Relaxed structures: Im-3m Fe(100) on Fm-3m KBr(100)

5 cells of Fe(100) on 2 of KBr(100), with [012] along [001]; the film is strained by +2.5% and +2.5% in the plane and −2.8% along its normal. The learned potential PET-MAD placed the film on the substrate, for up to three pairs of terminations. DFT then relaxed up to 6 Å on each side of the interface, with the rest of the substrate held and the rest of the film rigid, and the same atoms of each slab alone.

The interface (Br12Fe45K12), relaxed in r2SCAN+rVV10:
69
Lattice="4.6282 4.6282 0 -4.6282 4.6282 0 0 0 44.8" pbc="T T F"
K -2.313 2.314 7.309
Br 0 4.626 7.292
K -2.313 6.942 7.309
Br 0 9.254 7.292
Br 2.309 2.313 10.573
K -4.617 4.636 10.563
K 0.012 4.636 10.563
Br 2.309 6.941 10.573
Br 0 0 13.843
K -2.314 2.314 13.843
K 2.314 2.314 13.843
Br 0 4.628 13.843
K 0 0 17.116
Br -2.314 2.314 17.116
Br 2.314 2.314 17.116
K 0 4.628 17.116
Br 4.617 4.633 20.35
K 2.305 2.318 20.383
Br -0.017 4.624 20.36
K 2.295 6.94 20.384
K -0.013 0.026 23.551
K -0.031 4.633 23.586
Br 2.304 2.336 23.654
Br 2.279 6.946 23.654
Fe 0.91 2.781 26.566
Fe -1.94 3.716 26.564
Fe 1.847 5.638 26.557
Fe -1.012 6.572 26.555
Fe -0.05 0.049 26.707
Fe -0.048 4.678 27.799
Fe -0.969 1.913 27.881
Fe 2.714 3.756 27.879
Fe -2.811 5.596 27.879
Fe 0.87 7.438 27.878
Fe 0.874 2.834 29.272
Fe -1.891 3.753 29.271
Fe 4.579 4.676 29.295
Fe 1.793 5.599 29.271
Fe -0.972 6.519 29.27
Fe -0.976 1.902 30.664
Fe 2.725 3.749 30.664
Fe -0.049 4.676 30.655
Fe -2.823 5.603 30.664
Fe 0.878 7.45 30.664
Fe 0.877 2.825 32.041
Fe -1.9 3.751 32.041
Fe 4.579 4.676 32.041
Fe 1.802 5.602 32.041
Fe -0.975 6.528 32.041
Fe -0.975 1.899 33.429
Fe 2.728 3.751 33.429
Fe -0.049 4.676 33.429
Fe -2.826 5.602 33.429
Fe 0.877 7.453 33.429
Fe 0.877 2.825 34.816
Fe -1.9 3.751 34.816
Fe 4.579 4.676 34.816
Fe 1.802 5.602 34.816
Fe -0.975 6.528 34.816
Fe -0.975 1.899 36.204
Fe 2.728 3.751 36.204
Fe -0.049 4.676 36.204
Fe -2.826 5.602 36.204
Fe 0.877 7.453 36.204
Fe 0.877 2.825 37.592
Fe -1.9 3.751 37.592
Fe 4.579 4.676 37.592
Fe 1.802 5.602 37.592
Fe -0.975 6.528 37.592

The strained slab of Im-3m Fe(100) alone (Fe45), relaxed in r2SCAN+rVV10:
45
Lattice="4.6282 4.6282 0 -4.6282 4.6282 0 0 0 25.6" pbc="T T F"
Fe 0.875 2.826 7.328
Fe -1.902 3.751 7.328
Fe 4.577 4.677 7.328
Fe 1.8 5.603 7.328
Fe -0.976 6.528 7.328
Fe -0.976 1.9 8.615
Fe 2.726 3.751 8.615
Fe -0.051 4.677 8.615
Fe -2.828 5.603 8.615
Fe 0.875 7.454 8.615
Fe 0.875 2.826 10.028
Fe -1.902 3.751 10.028
Fe 4.577 4.677 10.028
Fe 1.8 5.603 10.028
Fe -0.976 6.528 10.028
Fe -0.976 1.9 11.419
Fe 2.726 3.751 11.419
Fe -0.051 4.677 11.419
Fe -2.828 5.603 11.419
Fe 0.875 7.454 11.419
Fe 0.875 2.826 12.8
Fe -1.902 3.751 12.8
Fe 4.577 4.677 12.8
Fe 1.8 5.603 12.8
Fe -0.976 6.528 12.8
Fe -0.976 1.9 14.188
Fe 2.726 3.751 14.188
Fe -0.051 4.677 14.188
Fe -2.828 5.603 14.188
Fe 0.875 7.454 14.188
Fe 0.875 2.826 15.576
Fe -1.902 3.751 15.576
Fe 4.577 4.677 15.576
Fe 1.8 5.603 15.576
Fe -0.976 6.528 15.576
Fe -0.976 1.9 16.963
Fe 2.726 3.751 16.963
Fe -0.051 4.677 16.963
Fe -2.828 5.603 16.963
Fe 0.875 7.454 16.963
Fe 0.875 2.826 18.351
Fe -1.902 3.751 18.351
Fe 4.577 4.677 18.351
Fe 1.8 5.603 18.351
Fe -0.976 6.528 18.351
